Relaxed structures from a DFT study of As on P's site at the In core of the 90° Shockley partial in InP (F-43m)

They can include metastable forms and reference structures, such as a clean host or a free molecule. Learned potentials proposed many of the starting structures, and made any amorphous part.

The defect in the dipole's cell (AsIn288P287), relaxed in r2SCAN:
576
Lattice="20.4103 -20.5032 0.021 22.9027 20.5032 -0.0398 0 0 16.707" pbc="T T T"
P 11.42 -10.672 0.027
P 21.138 -7.261 0.002
P 28.302 -7.266 0.001
In 8.951 -6.366 0.018
In 23.547 -6.398 0
In 30.701 -6.434 0.022
P 30.78 -3.866 0.009
P 37.689 -3.931 -0.001
P 8.85 -3.811 0.03
P 16.495 -3.842 -0.003
P 23.697 -3.837 -0.005
In 3.949 -2.977 0.012
In 18.938 -2.984 -0.001
P 19.37 -0.451 -0.008
In 1.101 0.428 0.004
In 8.183 0.415 0.041
P 36.876 2.936 -0.007
P 22.075 2.991 -0.011
In 17.377 3.9 -0.006
In 24.49 3.867 -0.013
P 17.441 6.444 0.004
P 24.6 6.422 -0.006
P 31.884 6.361 0.04
In 19.832 7.282 -0.005
In 27.02 7.268 0
In 34.308 7.25 -0.005
P 12.646 9.79 -0.015
P 19.84 9.833 0.003
P 27.053 9.829 -0.006
In 15.04 10.624 0.032
In 22.235 10.693 -0.009
In 29.473 10.686 0.008
P 29.44 13.249 -0.013
P 22.18 13.251 -0.015
In 17.389 14.024 -0.004
In 24.585 14.105 -0.021
P 24.443 16.661 -0.036
In 19.634 17.493 -0.031
P 3.523 -0.439 0.069
In 31.867 3.782 0.114
P 15.004 13.173 0.088
In 14.548 0.593 0.194
In 33.182 -3.089 0.288
P 33.93 -0.617 0.902
In 12.056 0.595 1.46
P 36.002 -0.63 1.743
P 12.755 -3.717 1.927
In 12.674 -6.295 2.03
P 30.052 -0.498 2.006
In 25.391 0.447 1.99
In 40.842 0.449 2.04
P 11.425 3.038 2.011
In 6.752 3.899 2.032
In 13.787 3.941 2.046
In 9.063 7.28 2.029
P 22.834 20.058 2.048
P 17.62 -17.506 2.089
In 20.032 -16.647 2.094
P 19.911 -14.093 2.092
P 27.08 -14.058 2.066
In 15.03 -13.264 2.098
In 22.317 -13.239 2.091
P 15.037 -10.685 2.094
P 22.285 -10.683 2.087
P 29.446 -10.681 2.076
In 31.857 -9.902 2.087
In 10.216 -9.761 2.116
In 17.465 -9.823 2.095
In 24.684 -9.821 2.087
P 31.843 -7.363 2.092
P 17.519 -7.257 2.1
P 24.72 -7.266 2.085
P 10.233 -7.175 2.103
In 19.946 -6.403 2.092
In 27.12 -6.423 2.084
P 27.228 -3.864 2.075
P 5.218 -3.813 2.107
P 20.105 -3.843 2.098
In 36.511 -3.143 2.102
In 22.527 -2.966 2.08
In 29.623 -3.04 2.094
In 7.644 -2.913 2.149
In 15.283 -2.926 2.058
P 15.909 -0.44 2.116
P 22.952 -0.426 2.058
In 4.778 0.432 2.131
In 18.282 0.426 2.107
P 4.389 2.979 2.07
P 18.508 2.983 2.082
P 25.711 2.994 2.062
In 35.544 3.721 2.081
In 28.165 3.827 2.072
In 20.9 3.855 2.082
P 35.508 6.317 2.07
P 21.006 6.412 2.085
P 28.244 6.394 2.082
P 13.84 6.475 2.081
In 30.677 7.243 2.132
In 16.244 7.261 2.093
In 23.405 7.282 2.084
P 16.244 9.807 2.115
P 23.436 9.841 2.082
P 30.707 9.823 2.096
In 18.634 10.661 2.093
In 25.847 10.7 2.082
P 18.583 13.213 2.094
P 25.81 13.261 2.072
In 20.968 14.085 2.076
In 28.227 14.131 2.077
P 20.83 16.641 2.059
In 23.216 17.512 2.051
In 34.223 -6.543 2.222
P 7.232 -0.374 2.255
P 33.034 2.884 2.251
P 34.163 -4.003 2.409
In 32.353 0.416 2.652
P 12.32 -0.416 3.853
In 28.832 0.43 4.038
In 37.081 0.426 3.992
In 11.647 -2.882 4.087
P 26.449 -0.438 4.129
P 39.558 -0.438 4.056
P 14.924 2.973 4.119
P 36.847 2.969 4.149
P 7.873 3.107 4.141
In 39.286 3.84 4.13
In 10.265 3.938 4.11
P 10.255 6.48 4.118
P 24.432 16.65 4.142
In 19.631 17.526 4.134
P 21.225 -17.517 4.181
In 23.626 -16.659 4.183
P 16.275 -14.104 4.18
P 23.504 -14.105 4.179
In 18.696 -13.246 4.179
In 25.899 -13.25 4.172
P 11.422 -10.678 4.195
P 18.677 -10.687 4.177
P 25.852 -10.698 4.174
In 28.249 -9.873 4.169
In 13.835 -9.764 4.172
In 21.091 -9.83 4.176
P 21.141 -7.272 4.174
P 28.247 -7.331 4.174
P 13.862 -7.181 4.151
In 30.659 -6.595 4.187
In 16.313 -6.363 4.182
In 23.546 -6.403 4.171
In 9.032 -6.234 4.194
P 30.641 -4.071 4.166
P 37.698 -3.905 4.204
P 16.434 -3.8 4.189
P 23.691 -3.846 4.166
P 9.068 -3.629 4.2
In 3.933 -2.988 4.184
In 18.902 -2.963 4.177
In 26.094 -2.985 4.161
P 3.532 -0.446 4.175
P 19.367 -0.432 4.234
In 1.129 0.435 4.151
In 14.717 0.401 4.192
In 21.796 0.438 4.176
P 29.358 2.949 4.183
P 22.09 2.989 4.165
In 17.312 3.83 4.162
In 24.506 3.859 4.154
P 17.408 6.389 4.18
P 24.617 6.421 4.165
P 31.88 6.353 4.244
In 19.802 7.249 4.172
In 34.31 7.238 4.164
In 12.652 7.287 4.168
In 27.036 7.284 4.166
P 12.639 9.827 4.174
P 19.827 9.805 4.177
P 27.081 9.852 4.165
In 15.048 10.612 4.211
In 22.222 10.677 4.171
In 29.502 10.736 4.175
P 22.172 13.235 4.164
P 29.509 13.318 4.159
In 17.391 14.042 4.188
In 24.574 14.095 4.158
In 31.85 3.774 4.333
P 15.024 13.152 4.265
In 8.356 0.589 4.382
In 32.926 -3.126 4.489
P 32.254 -0.636 5.128
In 10.843 0.588 5.651
P 30.175 -0.632 5.949
P 36.119 -0.503 6.138
In 40.814 0.434 6.146
In 29.583 -3.126 6.239
In 25.363 0.462 6.246
P 11.431 3.037 6.174
In 20.891 3.841 6.249
In 13.821 3.856 6.222
In 28.131 3.858 6.245
P 13.834 6.413 6.238
In 9.065 7.275 6.22
P 25.801 13.244 6.243
In 20.969 14.093 6.248
In 28.216 14.108 6.24
P 20.827 16.652 6.225
In 23.214 17.524 6.225
P 22.842 20.074 6.192
P 17.597 -17.517 6.262
In 20.016 -16.66 6.266
P 19.9 -14.103 6.27
P 27.079 -14.064 6.273
In 15.072 -13.221 6.268
In 22.309 -13.25 6.268
P 15.054 -10.655 6.256
P 22.276 -10.691 6.267
P 29.448 -10.681 6.26
In 31.851 -9.88 6.288
In 10.219 -9.765 6.281
In 17.48 -9.813 6.263
In 24.675 -9.83 6.26
P 17.532 -7.254 6.255
P 24.706 -7.275 6.263
P 31.842 -7.339 6.299
P 10.233 -7.179 6.278
In 27.108 -6.451 6.265
In 19.955 -6.403 6.261
In 12.673 -6.297 6.264
P 27.191 -3.897 6.261
P 5.197 -3.842 6.262
P 20.111 -3.848 6.252
P 12.743 -3.713 6.27
In 36.503 -3.051 6.277
In 22.533 -2.975 6.256
In 7.611 -2.919 6.257
In 15.251 -2.911 6.3
P 6.987 -0.432 6.314
P 22.959 -0.437 6.261
In 4.619 0.426 6.297
In 18.124 0.432 6.307
P 4.379 2.984 6.257
P 18.486 2.978 6.255
P 25.692 3.006 6.253
In 35.637 3.844 6.279
In 6.753 3.89 6.256
P 21.001 6.402 6.258
P 28.234 6.417 6.263
P 35.557 6.403 6.253
In 16.228 7.244 6.27
In 23.403 7.268 6.251
In 30.665 7.269 6.307
P 16.24 9.793 6.297
P 23.433 9.828 6.256
P 30.702 9.842 6.271
In 18.632 10.646 6.265
In 25.844 10.684 6.253
P 18.59 13.198 6.266
In 34.234 -6.532 6.368
P 15.664 -0.375 6.415
P 33.218 2.94 6.432
P 34.187 -3.988 6.486
In 33.842 0.464 6.824
P 10.571 -0.433 8.03
In 29.131 0.436 8.192
In 37.357 0.404 8.17
In 25.892 -13.202 8.347
P 25.871 -10.652 8.35
In 28.275 -9.822 8.346
P 13.897 -7.229 8.327
In 16.337 -6.395 8.349
P 16.496 -3.842 8.339
P 23.697 -3.837 8.349
In 18.938 -2.984 8.347
In 26.103 -2.96 8.343
In 11.27 -2.899 8.26
P 19.37 -0.45 8.343
P 39.742 -0.454 8.28
P 26.646 -0.432 8.26
In 21.772 0.443 8.328
P 36.876 2.936 8.346
P 7.932 2.988 8.321
P 22.075 2.991 8.342
P 29.392 2.977 8.311
P 15.003 3.108 8.334
In 10.293 3.896 8.274
In 17.379 3.901 8.348
In 24.49 3.867 8.34
In 39.29 3.854 8.324
P 10.253 6.443 8.3
P 24.6 6.422 8.347
In 12.655 7.248 8.325
In 19.832 7.282 8.348
In 34.308 7.25 8.345
P 12.646 9.79 8.339
P 27.053 9.829 8.348
In 22.235 10.694 8.344
P 29.439 13.249 8.338
P 22.18 13.251 8.338
In 17.389 14.024 8.35
In 24.585 14.105 8.332
P 24.443 16.661 8.312
In 19.634 17.493 8.322
P 21.213 -17.52 8.357
In 23.611 -16.655 8.36
P 16.278 -14.09 8.361
P 23.508 -14.096 8.356
In 18.7 -13.236 8.36
P 11.42 -10.672 8.372
P 18.674 -10.675 8.358
In 13.845 -9.798 8.351
In 21.089 -9.822 8.355
P 21.138 -7.261 8.355
P 28.302 -7.266 8.354
In 8.95 -6.366 8.368
In 23.547 -6.398 8.353
In 30.701 -6.434 8.376
P 30.78 -3.866 8.363
P 37.689 -3.931 8.353
P 8.85 -3.811 8.354
In 3.95 -2.977 8.354
P 3.523 -0.439 8.417
In 1.101 0.429 8.354
In 8.181 0.415 8.384
P 17.442 6.444 8.357
P 31.884 6.361 8.392
In 27.02 7.268 8.353
P 19.841 9.833 8.357
In 15.04 10.624 8.385
In 29.473 10.686 8.362
P 15.004 13.173 8.441
In 14.551 0.594 8.547
In 31.867 3.782 8.467
In 33.182 -3.089 8.642
P 33.93 -0.617 9.256
In 12.06 0.6 9.81
P 36.003 -0.63 10.096
P 12.775 -3.717 10.268
In 25.391 0.447 10.344
P 17.62 -17.506 10.442
In 20.032 -16.647 10.447
P 19.91 -14.093 10.446
P 27.08 -14.061 10.42
In 22.317 -13.239 10.444
P 15.036 -10.685 10.447
P 22.284 -10.682 10.441
P 29.446 -10.681 10.43
In 31.857 -9.902 10.441
In 17.464 -9.822 10.448
In 24.684 -9.821 10.441
P 31.843 -7.363 10.446
P 24.72 -7.266 10.439
P 10.238 -7.187 10.448
In 19.945 -6.403 10.445
In 27.119 -6.423 10.438
In 12.677 -6.296 10.383
P 27.227 -3.864 10.429
P 20.103 -3.842 10.449
In 22.526 -2.966 10.433
In 29.623 -3.04 10.447
In 15.297 -2.926 10.404
P 30.052 -0.498 10.36
P 22.951 -0.426 10.41
In 40.843 0.449 10.393
P 4.385 2.984 10.423
P 11.426 3.041 10.364
P 18.51 2.984 10.435
P 25.711 2.994 10.415
In 35.544 3.722 10.433
In 28.164 3.826 10.426
In 6.753 3.895 10.386
In 13.788 3.942 10.399
In 20.902 3.855 10.436
P 35.508 6.318 10.422
P 21.006 6.412 10.439
P 28.244 6.393 10.435
P 13.84 6.476 10.434
In 9.063 7.279 10.382
In 16.245 7.263 10.446
In 23.405 7.281 10.438
P 23.436 9.84 10.436
P 30.707 9.82 10.449
In 18.634 10.661 10.447
In 25.846 10.699 10.435
P 18.583 13.214 10.448
P 25.809 13.26 10.425
In 20.969 14.086 10.43
In 28.226 14.127 10.429
P 20.833 16.642 10.411
In 23.219 17.512 10.403
P 22.835 20.058 10.4
In 15.03 -13.264 10.451
In 10.219 -9.77 10.464
P 17.519 -7.256 10.452
P 5.203 -3.816 10.453
In 36.511 -3.143 10.456
In 7.614 -2.898 10.451
P 15.914 -0.437 10.468
In 4.771 0.439 10.48
In 18.286 0.427 10.459
In 30.677 7.24 10.485
P 16.244 9.808 10.469
In 34.223 -6.543 10.576
P 7.222 -0.363 10.597
P 33.033 2.884 10.604
P 34.164 -4.003 10.763
In 32.353 0.416 11.006
P 12.338 -0.395 12.208
In 37.081 0.427 12.346
In 11.722 -2.863 12.44
P 39.56 -0.438 12.41
In 28.832 0.429 12.392
P 21.223 -17.518 12.534
In 23.623 -16.656 12.536
P 16.275 -14.103 12.533
P 23.503 -14.103 12.532
In 25.9 -13.251 12.525
In 18.696 -13.246 12.532
P 11.422 -10.681 12.548
P 18.676 -10.686 12.531
P 25.852 -10.699 12.527
In 28.249 -9.874 12.522
In 13.834 -9.766 12.526
In 21.09 -9.83 12.529
P 21.14 -7.271 12.528
P 28.247 -7.331 12.528
P 13.864 -7.182 12.505
In 30.659 -6.595 12.54
In 16.314 -6.362 12.536
In 23.545 -6.402 12.525
In 9.033 -6.284 12.548
P 30.64 -4.071 12.52
P 16.438 -3.799 12.543
P 23.688 -3.846 12.52
In 3.932 -2.984 12.538
In 18.904 -2.963 12.531
In 26.092 -2.985 12.515
P 3.533 -0.442 12.529
P 26.448 -0.439 12.483
In 1.129 0.435 12.505
In 14.732 0.412 12.547
In 21.797 0.438 12.53
P 29.358 2.948 12.537
P 14.929 2.981 12.472
P 22.09 2.989 12.518
P 36.847 2.97 12.503
P 7.873 3.099 12.494
In 17.317 3.835 12.516
In 39.286 3.84 12.484
In 10.263 3.936 12.463
In 24.506 3.857 12.508
P 17.41 6.393 12.533
P 24.616 6.419 12.518
P 10.254 6.478 12.472
In 34.311 7.237 12.517
In 12.651 7.286 12.522
In 19.804 7.251 12.526
In 27.034 7.279 12.52
P 12.639 9.826 12.527
P 19.828 9.807 12.53
P 27.076 9.846 12.518
In 22.222 10.678 12.524
In 29.497 10.726 12.529
P 22.173 13.236 12.517
P 29.501 13.304 12.512
In 17.391 14.042 12.542
In 24.575 14.095 12.511
P 24.432 16.65 12.496
In 19.634 17.526 12.487
P 37.7 -3.905 12.558
As 9.082 -3.612 12.557
P 19.368 -0.432 12.587
P 31.88 6.352 12.597
In 15.048 10.611 12.565
P 15.024 13.151 12.618
In 8.354 0.577 12.733
In 31.85 3.774 12.687
In 32.926 -3.126 12.842
P 32.254 -0.636 13.482
In 10.842 0.585 14.003
P 30.175 -0.632 14.303
P 36.12 -0.503 14.491
In 40.814 0.434 14.5
P 11.429 3.036 14.528
P 22.844 20.074 14.547
P 17.597 -17.517 14.615
In 20.015 -16.66 14.621
P 19.9 -14.103 14.623
P 27.08 -14.067 14.627
In 15.071 -13.22 14.622
In 22.309 -13.249 14.622
P 15.053 -10.654 14.61
P 22.276 -10.691 14.621
P 29.448 -10.682 14.613
In 31.851 -9.88 14.642
In 10.221 -9.774 14.64
In 17.48 -9.812 14.617
In 24.675 -9.83 14.613
P 17.531 -7.253 14.61
P 24.706 -7.275 14.616
P 10.238 -7.191 14.641
In 27.108 -6.451 14.618
In 19.955 -6.402 14.615
In 12.675 -6.299 14.617
P 27.191 -3.897 14.615
P 5.181 -3.846 14.624
P 20.11 -3.847 14.608
P 12.762 -3.714 14.635
In 29.583 -3.126 14.592
In 36.503 -3.051 14.63
In 22.532 -2.975 14.611
P 22.958 -0.437 14.616
In 25.362 0.461 14.6
P 4.376 2.989 14.611
P 18.487 2.979 14.609
P 25.692 3.005 14.608
In 20.892 3.841 14.603
In 35.637 3.845 14.633
In 6.754 3.885 14.609
In 13.819 3.856 14.575
In 28.13 3.856 14.599
P 13.833 6.413 14.592
P 21.001 6.402 14.612
P 28.233 6.415 14.617
P 35.556 6.404 14.608
In 16.228 7.244 14.623
In 9.064 7.274 14.573
In 23.403 7.268 14.605
P 23.432 9.828 14.609
P 30.702 9.839 14.625
In 18.632 10.646 14.619
In 25.843 10.683 14.606
P 18.591 13.198 14.62
P 25.8 13.243 14.597
In 20.969 14.094 14.602
In 28.216 14.104 14.596
P 20.829 16.653 14.579
In 23.216 17.524 14.581
P 31.842 -7.339 14.653
In 34.234 -6.532 14.721
In 7.577 -2.903 14.667
In 15.265 -2.91 14.66
P 6.98 -0.416 14.679
In 4.612 0.433 14.655
In 18.128 0.433 14.662
In 30.664 7.267 14.662
P 16.24 9.793 14.651
P 34.188 -3.988 14.84
P 15.669 -0.373 14.77
P 33.218 2.94 14.786
In 33.842 0.464 15.177
P 10.57 -0.434 16.382
In 29.131 0.436 16.545
In 37.357 0.404 16.523
In 11.269 -2.9 16.613
P 39.742 -0.454 16.634
P 26.646 -0.432 16.614
In 10.294 3.895 16.628
P 21.213 -17.52 16.711
In 23.611 -16.655 16.716
P 16.278 -14.09 16.715
P 23.508 -14.096 16.711
In 18.699 -13.236 16.714
In 25.893 -13.202 16.699
P 18.674 -10.675 16.711
P 25.871 -10.653 16.702
In 13.845 -9.798 16.707
In 21.089 -9.822 16.709
In 28.275 -9.822 16.699
P 13.897 -7.229 16.683
In 16.337 -6.395 16.704
In 26.103 -2.96 16.696
In 21.772 0.443 16.683
P 7.932 2.988 16.678
P 29.392 2.977 16.665
P 15.002 3.107 16.687
In 39.29 3.854 16.678
P 10.253 6.442 16.654
In 12.655 7.247 16.679
